Relaxed structures from a DFT study of Ge on Al's site at the antiphase boundary on (110) in IrAl (Pm-3m)

They can include metastable forms and reference structures, such as a clean host or a free molecule. Learned potentials proposed many of the starting structures, and made any amorphous part.

A guest at one site (Al65GeIr66), relaxed in r2SCAN:
132
Lattice="0 8.4674 0 -8.9811 0 0 -1.4968 0.7234 23.4705" pbc="T T T"
Ir -8.978 1.726 0.927
Ir -5.985 1.726 0.926
Ir -2.991 1.726 0.926
Al -7.481 3.843 0.935
Al -4.487 3.843 0.935
Al -1.494 3.843 0.935
Ir -8.978 5.96 0.927
Ir -5.985 5.96 0.926
Ir -2.991 5.96 0.926
Al -7.481 8.076 0.934
Al -4.487 8.076 0.934
Al -1.494 8.076 0.935
Ir -8.979 3.835 3.034
Ir -5.985 3.835 3.033
Ir -2.991 3.835 3.033
Ir -8.979 8.067 3.035
Ir -5.985 8.069 3.032
Ir -2.991 8.069 3.032
Al -7.482 1.718 3.056
Al -4.488 1.718 3.055
Al -1.494 1.718 3.056
Al -7.482 5.951 3.057
Al -4.488 5.951 3.056
Al -1.494 5.95 3.057
Ir -8.979 1.706 5.14
Ir -5.985 1.707 5.138
Ir -2.992 1.707 5.139
Ir -8.979 5.937 5.145
Ir -5.986 5.94 5.14
Ir -2.991 5.94 5.14
Al -7.482 3.822 5.18
Al -4.488 3.824 5.179
Al -1.495 3.822 5.18
Al -7.483 8.056 5.176
Al -4.488 8.057 5.171
Al -1.494 8.056 5.176
Ir -8.979 3.797 7.249
Ir -5.985 3.804 7.241
Ir -2.992 3.804 7.241
Ir -8.979 8.037 7.24
Ir -5.983 8.038 7.234
Ir -2.994 8.038 7.234
Al -7.478 1.692 7.31
Al -4.488 1.693 7.314
Al -1.499 1.692 7.31
Al -7.482 5.922 7.317
Al -4.488 5.924 7.314
Al -1.494 5.922 7.317
Ir -8.98 1.588 9.352
Ir -5.988 1.582 9.358
Ir -2.99 1.582 9.358
Ir -8.98 5.825 9.366
Ir -5.981 5.814 9.361
Ir -2.996 5.814 9.361
Al -7.457 7.96 9.417
Al -4.489 7.969 9.441
Al -1.52 7.961 9.417
Al -7.48 3.74 9.451
Al -4.489 3.734 9.451
Al -1.497 3.74 9.451
Ge -8.976 0.454 11.593
Al -5.95 0.458 11.648
Al -3.021 0.457 11.647
Ir -4.485 2.61 11.744
Al -8.976 4.694 11.651
Al -5.988 4.687 11.652
Al -2.983 4.686 11.653
Ir -4.486 6.838 11.741
Ir -7.491 2.603 11.757
Ir -1.477 2.602 11.757
Ir -7.493 6.869 11.753
Ir -1.479 6.869 11.752
Al -8.976 2.513 13.814
Al -5.98 2.498 13.789
Al -2.991 2.498 13.788
Al -8.977 6.719 13.814
Al -5.978 6.733 13.788
Al -2.993 6.733 13.788
Ir -7.476 4.624 13.858
Ir -4.485 4.619 13.859
Ir -1.494 4.624 13.858
Ir -7.485 8.853 13.862
Ir -4.485 8.852 13.863
Ir -1.485 8.853 13.861
Al -8.976 4.602 15.926
Al -5.979 4.601 15.924
Al -2.992 4.601 15.924
Al -8.976 8.836 15.927
Al -5.984 8.835 15.923
Al -2.987 8.835 15.923
Ir -7.478 2.485 15.962
Ir -4.485 2.482 15.962
Ir -1.493 2.485 15.962
Ir -7.477 6.717 15.963
Ir -4.485 6.718 15.963
Ir -1.494 6.717 15.963
Al -8.976 2.473 18.048
Al -5.981 2.472 18.048
Al -2.99 2.472 18.048
Al -8.976 6.706 18.048
Al -5.981 6.706 18.048
Al -2.99 6.706 18.049
Ir -7.479 4.589 18.068
Ir -4.486 4.588 18.069
Ir -1.492 4.589 18.068
Ir -7.479 8.822 18.068
Ir -4.486 8.822 18.069
Ir -1.492 8.822 18.068
Ir -7.48 2.463 20.176
Ir -4.486 2.463 20.177
Ir -1.493 2.463 20.176
Al -8.977 4.581 20.168
Al -5.983 4.58 20.168
Al -2.989 4.58 20.169
Ir -7.48 6.697 20.176
Ir -4.486 6.697 20.177
Ir -1.493 6.697 20.176
Al -8.977 8.814 20.168
Al -5.983 8.814 20.168
Al -2.99 8.814 20.168
Al -8.978 2.457 22.287
Al -5.984 2.456 22.287
Al -2.99 2.456 22.287
Ir -7.481 4.573 22.286
Ir -4.487 4.573 22.287
Ir -1.493 4.573 22.287
Al -8.978 6.69 22.287
Al -5.984 6.69 22.287
Al -2.99 6.69 22.287
Ir -7.481 8.807 22.286
Ir -4.487 8.807 22.287
Ir -1.493 8.807 22.286

A guest at one site (Al65GeIr66), relaxed in r2SCAN:
132
Lattice="0 8.4674 0 -8.9811 0 0 -1.4968 0.7234 23.4705" pbc="T T T"
Ir -8.978 1.729 0.926
Ir -5.985 1.729 0.926
Ir -2.991 1.729 0.926
Al -7.481 3.845 0.936
Al -4.488 3.845 0.936
Al -1.494 3.845 0.936
Ir -8.978 5.963 0.926
Ir -5.985 5.963 0.926
Ir -2.991 5.963 0.926
Al -7.481 8.079 0.936
Al -4.488 8.079 0.936
Al -1.494 8.079 0.936
Ir -8.979 3.84 3.033
Ir -5.985 3.84 3.033
Ir -2.991 3.84 3.033
Ir -8.979 8.074 3.033
Ir -5.985 8.074 3.033
Ir -2.991 8.074 3.033
Al -7.482 1.722 3.057
Al -4.488 1.723 3.057
Al -1.495 1.722 3.057
Al -7.482 5.956 3.057
Al -4.488 5.956 3.056
Al -1.494 5.956 3.057
Ir -8.979 1.713 5.14
Ir -5.985 1.714 5.14
Ir -2.992 1.714 5.141
Ir -8.979 5.947 5.14
Ir -5.985 5.948 5.14
Ir -2.992 5.948 5.14
Al -7.482 3.829 5.178
Al -4.488 3.83 5.178
Al -1.495 3.829 5.178
Al -7.482 8.063 5.178
Al -4.488 8.064 5.178
Al -1.495 8.063 5.178
Ir -8.979 3.81 7.239
Ir -5.985 3.812 7.239
Ir -2.992 3.812 7.239
Ir -8.979 8.044 7.238
Ir -5.984 8.046 7.24
Ir -2.992 8.046 7.24
Al -7.481 1.699 7.313
Al -4.488 1.7 7.319
Al -1.496 1.699 7.313
Al -7.48 5.932 7.311
Al -4.488 5.933 7.316
Al -1.497 5.932 7.311
Ir -8.979 1.584 9.354
Ir -5.991 1.589 9.365
Ir -2.987 1.59 9.365
Al -7.481 3.737 9.443
Al -4.488 3.741 9.442
Al -1.495 3.737 9.444
Ir -8.979 5.822 9.351
Ir -5.987 5.819 9.361
Ir -2.99 5.819 9.361
Al -7.476 7.97 9.438
Al -4.488 7.975 9.445
Al -1.5 7.97 9.438
Al -8.976 0.425 11.61
Al -5.979 0.45 11.646
Al -2.992 0.45 11.646
Al -8.976 4.709 11.624
Al -5.979 4.688 11.647
Al -2.992 4.688 11.647
Ir -4.485 2.61 11.737
Ir -7.476 6.842 11.747
Ir -4.485 6.841 11.743
Ir -1.494 6.842 11.747
Ir -7.48 2.608 11.758
Ir -1.491 2.608 11.759
Ge -8.976 2.488 13.755
Al -5.948 2.492 13.788
Al -3.023 2.492 13.788
Al -8.976 6.725 13.784
Al -5.984 6.726 13.785
Al -2.987 6.726 13.785
Ir -7.484 4.603 13.871
Ir -4.485 4.618 13.863
Ir -1.487 4.603 13.871
Ir -4.485 8.842 13.864
Ir -7.488 8.86 13.868
Ir -1.483 8.86 13.868
Al -8.976 4.615 15.946
Al -5.979 4.594 15.927
Al -2.992 4.594 15.927
Al -8.976 8.807 15.948
Al -5.98 8.828 15.926
Al -2.991 8.827 15.926
Ir -7.488 2.476 15.954
Ir -4.485 2.476 15.966
Ir -1.483 2.476 15.954
Ir -7.476 6.711 15.959
Ir -4.485 6.71 15.961
Ir -1.495 6.711 15.959
Al -5.985 2.467 18.048
Al -2.987 2.467 18.048
Al -5.98 6.701 18.048
Al -2.992 6.701 18.049
Al -8.976 2.467 18.051
Ir -7.478 4.583 18.068
Ir -4.486 4.582 18.069
Ir -1.493 4.583 18.068
Al -8.976 6.701 18.05
Ir -7.478 8.818 18.069
Ir -4.486 8.818 18.069
Ir -1.494 8.818 18.069
Ir -7.48 2.461 20.175
Ir -4.486 2.461 20.177
Ir -1.493 2.461 20.175
Al -8.977 4.578 20.17
Al -5.982 4.578 20.171
Al -2.991 4.578 20.171
Ir -7.48 6.694 20.174
Ir -4.486 6.694 20.176
Ir -1.493 6.694 20.174
Al -8.977 8.812 20.171
Al -5.982 8.812 20.171
Al -2.991 8.812 20.171
Al -8.978 2.457 22.288
Al -5.984 2.457 22.288
Al -2.99 2.457 22.288
Ir -7.481 4.574 22.286
Ir -4.487 4.573 22.287
Ir -1.493 4.573 22.286
Al -8.978 6.69 22.287
Al -5.984 6.69 22.288
Al -2.99 6.69 22.288
Ir -7.481 8.807 22.286
Ir -4.487 8.807 22.287
Ir -1.493 8.807 22.286

A guest at one site (Al65GeIr66), relaxed in r2SCAN:
132
Lattice="0 8.4674 0 -8.9811 0 0 -1.4968 0.7234 23.4705" pbc="T T T"
Ir -8.978 1.73 0.927
Ir -5.984 1.73 0.927
Ir -2.991 1.73 0.928
Al -7.481 3.846 0.937
Al -4.488 3.846 0.937
Al -1.494 3.846 0.937
Ir -8.978 5.963 0.927
Ir -5.984 5.963 0.927
Ir -2.991 5.963 0.928
Al -7.481 8.08 0.937
Al -4.487 8.08 0.937
Al -1.494 8.08 0.937
Ir -8.978 3.842 3.034
Ir -5.985 3.842 3.034
Ir -2.991 3.842 3.034
Ir -8.979 8.075 3.034
Ir -5.985 8.075 3.034
Ir -2.991 8.075 3.034
Al -7.482 1.724 3.058
Al -4.488 1.724 3.058
Al -1.494 1.724 3.058
Al -7.482 5.958 3.058
Al -4.488 5.958 3.058
Al -1.494 5.958 3.058
Ir -8.979 1.716 5.141
Ir -5.985 1.716 5.14
Ir -2.991 1.716 5.14
Ir -8.979 5.949 5.141
Ir -5.985 5.949 5.141
Ir -2.991 5.949 5.141
Al -7.482 3.832 5.18
Al -4.488 3.832 5.179
Al -1.495 3.832 5.18
Al -7.482 8.065 5.18
Al -4.488 8.065 5.179
Al -1.494 8.065 5.18
Ir -8.979 3.814 7.24
Ir -5.985 3.814 7.24
Ir -2.992 3.814 7.24
Ir -8.979 8.047 7.241
Ir -5.985 8.048 7.239
Ir -2.991 8.048 7.24
Al -7.482 1.702 7.315
Al -4.488 1.702 7.314
Al -1.494 1.702 7.315
Al -7.481 5.935 7.315
Al -4.488 5.935 7.316
Al -1.494 5.935 7.315
Ir -8.979 1.588 9.36
Ir -5.985 1.587 9.358
Ir -2.991 1.588 9.359
Al -7.48 3.741 9.442
Al -4.488 3.741 9.445
Al -1.496 3.742 9.442
Ir -8.979 5.821 9.36
Ir -5.986 5.821 9.361
Ir -2.991 5.821 9.361
Al -7.481 7.975 9.443
Al -4.488 7.975 9.443
Al -1.495 7.975 9.443
Al -8.976 0.452 11.643
Al -5.98 0.453 11.642
Al -2.991 0.453 11.642
Al -8.976 4.686 11.643
Al -5.979 4.687 11.647
Al -2.993 4.687 11.647
Ir -7.474 2.608 11.737
Ir -4.486 2.607 11.74
Ir -1.497 2.609 11.737
Ir -7.475 6.846 11.74
Ir -4.485 6.843 11.739
Ir -1.496 6.846 11.74
Al -8.976 2.517 13.754
Al -5.98 2.491 13.78
Al -2.992 2.491 13.78
Al -8.976 6.696 13.756
Al -5.979 6.722 13.78
Al -2.993 6.722 13.78
Ir -7.475 4.611 13.866
Ir -4.486 4.611 13.864
Ir -1.496 4.611 13.866
Ir -7.488 8.843 13.879
Ir -4.486 8.846 13.855
Ir -1.483 8.844 13.879
Al -8.976 4.591 15.922
Al -5.983 4.592 15.923
Al -2.989 4.592 15.923
Ge -8.976 8.824 15.912
Al -5.95 8.826 15.923
Al -3.022 8.826 15.923
Ir -7.486 2.464 15.965
Ir -4.486 2.478 15.962
Ir -1.485 2.464 15.965
Ir -7.487 6.717 15.965
Ir -4.486 6.705 15.962
Ir -1.485 6.717 15.965
Al -5.98 2.466 18.05
Al -2.992 2.466 18.05
Al -8.977 2.487 18.071
Ir -7.476 4.581 18.065
Ir -4.486 4.581 18.067
Ir -1.496 4.581 18.066
Al -8.977 6.676 18.072
Al -5.98 6.698 18.05
Al -2.992 6.698 18.05
Ir -7.488 8.814 18.057
Ir -4.486 8.815 18.073
Ir -1.484 8.815 18.056
Ir -7.479 2.458 20.176
Ir -4.486 2.458 20.176
Ir -1.494 2.458 20.176
Al -8.977 4.577 20.174
Al -5.98 4.576 20.171
Al -2.993 4.576 20.171
Ir -7.478 6.694 20.176
Ir -4.486 6.694 20.176
Ir -1.494 6.694 20.176
Al -8.977 8.81 20.173
Al -5.984 8.81 20.172
Al -2.988 8.81 20.172
Al -8.978 2.456 22.291
Al -5.983 2.456 22.291
Al -2.991 2.456 22.291
Ir -7.48 4.573 22.285
Ir -4.487 4.573 22.287
Ir -1.494 4.573 22.286
Al -8.978 6.69 22.291
Al -5.983 6.69 22.291
Al -2.991 6.69 22.291
Ir -7.481 8.807 22.286
Ir -4.487 8.807 22.288
Ir -1.493 8.807 22.286

A guest at one site (Al65GeIr66), relaxed in r2SCAN:
132
Lattice="0 8.4674 0 -8.9811 0 0 -1.4968 0.7234 23.4705" pbc="T T T"
Ir -8.98 1.729 0.927
Ir -5.983 1.729 0.927
Ir -2.991 1.729 0.927
Al -7.481 3.846 0.942
Al -4.485 3.846 0.939
Al -1.497 3.846 0.939
Ir -8.98 5.965 0.928
Ir -5.982 5.965 0.927
Ir -2.991 5.965 0.927
Al -7.481 8.08 0.941
Al -4.488 8.08 0.94
Al -1.493 8.08 0.94
Ir -8.979 3.842 3.034
Ir -5.985 3.842 3.034
Ir -2.991 3.842 3.035
Ir -8.979 8.076 3.035
Ir -5.985 8.076 3.035
Ir -2.991 8.076 3.036
Al -7.482 1.724 3.061
Al -4.487 1.724 3.062
Al -1.496 1.724 3.062
Al -7.482 5.958 3.061
Al -4.487 5.958 3.062
Al -1.496 5.958 3.062
Ir -8.979 1.716 5.142
Ir -5.985 1.716 5.142
Ir -2.992 1.716 5.143
Ir -8.979 5.95 5.142
Ir -5.985 5.95 5.142
Ir -2.992 5.95 5.143
Al -7.482 3.832 5.182
Al -4.488 3.832 5.183
Al -1.495 3.832 5.183
Al -7.482 8.066 5.182
Al -4.488 8.066 5.183
Al -1.495 8.066 5.183
Ir -8.979 3.814 7.242
Ir -5.985 3.814 7.242
Ir -2.992 3.814 7.242
Ir -8.979 8.048 7.242
Ir -5.985 8.048 7.242
Ir -2.992 8.048 7.242
Al -7.482 1.702 7.318
Al -4.488 1.702 7.318
Al -1.494 1.702 7.318
Al -7.482 5.936 7.318
Al -4.488 5.936 7.318
Al -1.494 5.936 7.318
Ir -8.979 1.586 9.362
Ir -5.986 1.586 9.362
Ir -2.991 1.586 9.362
Al -7.482 3.741 9.448
Al -4.488 3.741 9.447
Al -1.495 3.741 9.448
Ir -8.979 5.819 9.362
Ir -5.985 5.819 9.362
Ir -2.991 5.819 9.362
Al -7.482 7.974 9.448
Al -4.488 7.975 9.447
Al -1.495 7.974 9.448
Al -8.976 0.451 11.65
Al -5.982 0.451 11.649
Al -2.989 0.451 11.649
Al -5.982 4.684 11.649
Al -2.989 4.684 11.649
Ir -7.479 2.607 11.739
Ir -4.485 2.606 11.737
Ir -1.492 2.607 11.739
Al -8.976 4.684 11.65
Ir -7.479 6.84 11.738
Ir -4.485 6.84 11.737
Ir -1.492 6.84 11.738
Al -8.976 2.489 13.78
Al -5.981 2.489 13.779
Al -2.99 2.489 13.779
Al -8.976 6.723 13.78
Al -5.981 6.723 13.779
Al -2.99 6.723 13.779
Ir -7.479 4.611 13.861
Ir -4.485 4.61 13.859
Ir -1.492 4.611 13.861
Ir -7.479 8.844 13.86
Ir -4.485 8.844 13.858
Ir -1.492 8.844 13.86
Al -8.976 4.592 15.914
Al -5.979 4.592 15.917
Al -2.992 4.592 15.917
Al -8.976 8.826 15.915
Al -5.982 8.826 15.915
Al -2.989 8.826 15.915
Ir -7.477 2.473 15.96
Ir -4.485 2.473 15.96
Ir -1.494 2.473 15.96
Ir -7.477 6.71 15.96
Ir -4.485 6.709 15.96
Ir -1.494 6.71 15.96
Al -8.976 2.49 18.018
Al -5.98 2.467 18.041
Al -2.992 2.467 18.041
Al -8.976 6.675 18.018
Al -5.98 6.698 18.041
Al -2.992 6.698 18.041
Ir -7.476 4.582 18.071
Ir -4.486 4.582 18.069
Ir -1.496 4.582 18.071
Ir -7.488 8.815 18.081
Ir -4.486 8.816 18.062
Ir -1.483 8.815 18.082
Ir -7.487 2.449 20.175
Ir -1.485 2.449 20.175
Ir -4.486 2.464 20.175
Al -8.977 4.577 20.167
Al -5.984 4.577 20.167
Al -2.989 4.577 20.167
Ir -7.488 6.704 20.175
Ir -4.486 6.69 20.175
Ir -1.485 6.704 20.175
Ge -8.977 8.811 20.166
Al -5.951 8.811 20.168
Al -3.022 8.811 20.168
Al -8.978 2.48 22.313
Al -5.981 2.457 22.29
Al -2.993 2.457 22.29
Ir -7.477 4.573 22.283
Ir -4.487 4.573 22.284
Ir -1.497 4.573 22.283
Al -8.978 6.667 22.313
Al -5.981 6.69 22.291
Al -2.993 6.69 22.291
Ir -7.489 8.807 22.273
Ir -4.487 8.807 22.292
Ir -1.485 8.807 22.273

A guest at one site (Al65GeIr66), relaxed in r2SCAN:
132
Lattice="0 8.4674 0 -8.9811 0 0 -1.4968 0.7234 23.4705" pbc="T T T"
Ir -8.97 1.731 0.913
Ir -5.993 1.731 0.913
Ir -2.991 1.731 0.932
Al -4.485 3.848 0.938
Al -1.497 3.848 0.938
Ir -8.982 5.964 0.923
Ir -5.981 5.964 0.923
Ir -2.991 5.965 0.924
Al -4.485 8.08 0.938
Al -1.497 8.08 0.938
Al -7.481 3.871 0.961
Al -7.481 8.057 0.961
Ir -8.981 3.841 3.034
Ir -5.983 3.841 3.034
Ir -2.991 3.842 3.034
Ir -8.981 8.078 3.034
Ir -5.983 8.078 3.034
Ir -2.991 8.078 3.034
Al -7.482 1.725 3.063
Al -4.488 1.725 3.062
Al -1.494 1.725 3.062
Al -7.482 5.959 3.063
Al -4.485 5.959 3.06
Al -1.497 5.959 3.06
Ir -8.979 1.717 5.141
Ir -5.985 1.717 5.141
Ir -2.992 1.717 5.142
Ir -8.979 5.95 5.14
Ir -5.985 5.951 5.14
Ir -2.992 5.951 5.142
Al -7.482 3.832 5.184
Al -4.487 3.833 5.184
Al -1.496 3.833 5.184
Al -7.482 8.067 5.184
Al -4.487 8.067 5.184
Al -1.496 8.067 5.184
Ir -8.979 3.815 7.242
Ir -5.985 3.815 7.241
Ir -2.992 3.815 7.243
Ir -8.979 8.048 7.241
Ir -5.985 8.048 7.241
Ir -2.992 8.048 7.243
Al -7.482 1.702 7.318
Al -4.488 1.702 7.319
Al -1.495 1.702 7.319
Al -7.482 5.936 7.318
Al -4.488 5.936 7.319
Al -1.495 5.936 7.319
Ir -8.979 1.585 9.363
Ir -5.985 1.585 9.363
Ir -2.991 1.585 9.363
Al -7.482 3.74 9.45
Al -4.488 3.74 9.45
Al -1.494 3.741 9.45
Ir -8.979 5.819 9.363
Ir -5.986 5.819 9.362
Ir -2.992 5.819 9.363
Al -7.482 7.974 9.45
Al -4.488 7.974 9.45
Al -1.495 7.974 9.45
Al -5.983 0.45 11.652
Al -8.976 0.45 11.652
Al -2.989 0.45 11.652
Ir -7.479 2.606 11.739
Ir -4.486 2.605 11.739
Ir -1.492 2.605 11.739
Al -8.976 4.684 11.652
Al -5.982 4.684 11.652
Al -2.989 4.684 11.652
Ir -7.479 6.839 11.739
Ir -4.485 6.839 11.738
Ir -1.492 6.839 11.739
Al -8.976 2.488 13.783
Al -5.983 2.488 13.783
Al -2.989 2.488 13.783
Al -8.976 6.722 13.783
Al -5.982 6.722 13.783
Al -2.989 6.722 13.783
Ir -7.479 4.61 13.86
Ir -4.485 4.61 13.859
Ir -1.492 4.61 13.86
Ir -7.479 8.843 13.86
Ir -4.485 8.843 13.859
Ir -1.492 8.843 13.86
Al -8.976 4.591 15.918
Al -5.981 4.591 15.917
Al -2.99 4.591 15.917
Al -8.976 8.826 15.918
Al -5.981 8.825 15.917
Al -2.99 8.825 15.917
Ir -7.479 2.474 15.961
Ir -4.485 2.474 15.959
Ir -1.492 2.474 15.961
Ir -7.479 6.708 15.962
Ir -4.485 6.707 15.96
Ir -1.492 6.707 15.962
Al -8.976 2.466 18.039
Al -5.983 2.465 18.04
Al -2.989 2.465 18.04
Al -8.976 6.699 18.038
Al -5.98 6.699 18.041
Al -2.992 6.699 18.041
Ir -7.477 4.58 18.068
Ir -4.486 4.58 18.068
Ir -1.494 4.58 18.068
Ir -7.477 8.817 18.068
Ir -4.486 8.816 18.068
Ir -1.494 8.817 18.068
Al -8.977 4.601 20.141
Al -8.977 8.787 20.141
Ir -7.488 2.459 20.188
Ir -4.486 2.46 20.17
Ir -1.484 2.46 20.189
Al -5.98 4.578 20.163
Al -2.992 4.578 20.163
Ir -7.476 6.694 20.179
Ir -4.486 6.693 20.177
Ir -1.496 6.694 20.179
Al -5.98 8.81 20.163
Al -2.992 8.81 20.163
Ge -8.977 2.457 22.286
Al -5.952 2.457 22.286
Al -3.022 2.457 22.286
Ir -7.488 4.563 22.286
Ir -4.487 4.578 22.286
Ir -1.485 4.563 22.286
Al -8.977 6.691 22.286
Al -5.985 6.691 22.286
Al -2.989 6.691 22.286
Ir -7.488 8.819 22.286
Ir -4.487 8.804 22.286
Ir -1.486 8.819 22.286
